Relaxed surfaces of In2SiF6 (Fm-3m)

Miller indices refer to the conventional cell with roughly a = 8.4 Å. A slab's termination, or an adsorbate's site, needn't be the most stable one. Unless it was free, the lattice is the bulk crystal's, which may come from another functional.

A (111) slab (18 F, 6 In and 3 Si atoms), relaxed in r2SCAN+rVV10:
27
Lattice="5.8959 0 0 -2.948 5.106 0 0 0 26.375" pbc="T T F"
In 2.948 1.702 7.299
F 0 1.398 7.392
F -1.737 4.407 7.392
F 1.737 4.407 7.392
Si 0 0 8.328
F 1.205 0.696 9.334
F 4.691 0.696 9.334
F 2.948 3.714 9.334
In 0 3.404 9.564
In 0 0 11.97
F -1.202 2.71 12.207
F 1.202 2.71 12.207
F 0 4.791 12.207
Si 0 3.404 13.187
F 0 2.017 14.168
F -1.202 4.098 14.168
F 1.202 4.098 14.168
In 2.948 1.702 14.405
In 0 3.404 16.811
F 1.743 1.006 17.041
F 4.153 1.006 17.041
F 2.948 3.094 17.041
Si 2.948 1.702 18.047
F 2.948 0.304 18.983
F 1.737 2.401 18.983
F 4.159 2.401 18.983
In 0 0 19.076

A (331) slab (36 F, 12 In and 6 Si atoms), relaxed in r2SCAN+rVV10 with the first 22 atoms held:
54
Lattice="5.8959 0 0 2.948 12.8498 0 0 0 26.2428" pbc="T T F"
F 4.695 9.193 10.996
F 7.097 9.193 10.996
F 1.747 5.01 11.421
F 4.149 5.01 11.421
In 2.948 11.497 11.687
F 5.896 11.122 11.775
Si 5.896 9.468 12.165
In 2.948 7.439 12.643
F 5.896 7.815 12.555
F 1.201 1.077 12.909
F 4.695 1.077 12.909
F 4.695 9.744 13.334
F 7.097 9.744 13.334
In 2.948 3.382 13.6
F 5.896 3.006 13.688
Si 5.896 1.353 14.078
F 2.948 12.549 14.468
In 5.896 12.174 14.556
F 1.747 5.811 14.822
F 4.149 5.811 14.822
F 1.201 1.628 15.247
F 4.695 1.628 15.247
F 4.179 12.676 7.333
F 7.613 12.676 7.333
In 2.948 2.118 7.945
F 5.896 1.753 8.108
Si 5.896 0.093 8.433
In 5.896 11.089 8.815
F 2.948 11.311 8.889
F 1.737 4.578 9.068
F 4.159 4.578 9.068
F 1.214 0.379 9.643
F 4.682 0.379 9.643
In 5.896 6.636 9.837
F 2.948 6.469 9.958
Si 2.948 4.801 10.22
F 2.948 3.117 10.523
In 5.896 2.678 10.788
In 5.896 8.143 15.455
F 2.948 7.704 15.72
Si 2.948 6.02 16.023
F 2.948 4.352 16.285
In 5.896 4.184 16.406
F 4.682 10.442 16.6
F 7.11 10.442 16.6
F 1.737 6.243 17.175
F 4.159 6.243 17.175
F 5.896 12.36 17.353
In 2.948 12.581 17.428
Si 5.896 10.728 17.81
F 5.896 9.068 18.135
In 2.948 8.703 18.298
F 4.665 10.995 18.91
F 7.127 10.995 18.91

A (110) slab (24 F, 8 In and 4 Si atoms), relaxed in r2SCAN+rVV10:
36
Lattice="5.8959 0 0 0 8.3381 0 0 0 25.5863" pbc="T T F"
F 1.224 0 7.393
F 4.672 0 7.393
In 2.948 1.979 8.362
In 2.948 6.359 8.362
Si 0 0 8.54
F 0 1.694 8.602
F 0 6.645 8.602
F 1.214 0 9.771
F 4.682 0 9.771
F 1.741 4.169 9.944
F 4.155 4.169 9.944
F 2.948 2.463 11.108
Si 2.948 4.169 11.134
F 2.948 5.875 11.108
In 0 2.076 11.366
In 0 6.263 11.366
F 1.758 4.169 12.341
F 4.138 4.169 12.341
F 1.19 0 13.245
F 4.706 0 13.245
In 2.948 2.093 14.221
In 2.948 6.245 14.221
Si 0 0 14.452
F 0 1.706 14.479
F 0 6.632 14.479
F 1.207 0 15.642
F 4.689 0 15.642
F 1.734 4.169 15.815
F 4.162 4.169 15.815
F 2.948 2.476 16.984
Si 2.948 4.169 17.047
F 2.948 5.863 16.984
In 0 2.19 17.225
In 0 6.148 17.225
F 1.724 4.169 18.193
F 4.172 4.169 18.193

A (551) slab (54 F, 18 In and 9 Si atoms), relaxed in r2SCAN+rVV10 with the first 31 atoms held:
81
Lattice="5.8959 0 0 2.948 21.0526 0 0 0 26.0593" pbc="T T F"
F 2.948 2.859 10.932
In 5.896 2.477 10.986
F 5.896 19.019 11.624
In 2.948 19.401 11.57
F 4.695 8.913 11.84
F 7.097 8.913 11.84
F 1.747 4.709 11.884
F 4.149 4.709 11.884
Si 5.896 17.337 11.862
F 5.896 15.655 12.1
In 2.948 15.273 12.154
In 2.948 11.145 12.738
F 5.896 10.764 12.792
F 1.201 0.657 13.008
F 4.695 0.657 13.008
Si 5.896 9.082 13.03
F 4.695 17.506 13.051
F 7.097 17.506 13.051
In 2.948 7.018 13.322
F 5.896 7.399 13.268
In 2.948 2.89 13.905
F 5.896 2.508 13.959
Si 5.896 0.826 14.197
F 4.695 9.25 14.219
F 7.097 9.25 14.219
F 4.149 13.454 14.175
F 7.643 13.454 14.175
F 2.948 20.196 14.435
In 5.896 19.814 14.489
F 2.948 15.304 15.127
In 5.896 15.686 15.073
F 4.179 20.951 7.318
F 7.613 20.951 7.318
In 2.948 2.112 8.14
F 5.896 1.744 8.269
Si 5.896 0.06 8.44
F 4.179 12.616 8.487
F 7.613 12.616 8.487
In 5.896 19.258 8.656
F 2.948 19.447 8.742
F 2.948 14.476 9.412
In 5.896 14.808 9.36
F 1.737 4.356 9.513
F 4.159 4.356 9.513
Si 2.948 12.797 9.607
F 1.215 0.233 9.669
F 4.681 0.233 9.669
In 5.896 10.895 9.792
F 2.948 11.134 9.934
F 2.948 6.215 10.464
In 5.896 6.446 10.531
Si 2.948 4.547 10.674
F 4.697 17.159 10.674
F 7.095 17.159 10.674
F 4.165 12.985 10.833
F 7.627 12.985 10.833
F 1.731 5.178 15.227
F 4.165 5.178 15.227
F 1.199 1.005 15.386
F 4.697 1.005 15.386
Si 2.948 13.616 15.385
In 5.896 11.717 15.528
F 2.948 11.948 15.595
F 2.948 7.029 16.125
In 5.896 7.268 16.267
F 4.681 17.93 16.39
F 7.111 17.93 16.39
Si 2.948 5.366 16.452
F 4.159 13.807 16.546
F 7.633 13.807 16.546
F 2.948 3.687 16.647
In 5.896 3.355 16.7
F 5.896 19.769 17.318
In 2.948 19.958 17.403
F 1.717 5.547 17.572
F 4.179 5.547 17.572
Si 5.896 18.103 17.619
F 5.896 16.419 17.791
In 2.948 16.051 17.919
F 4.665 18.265 18.741
F 7.127 18.265 18.741
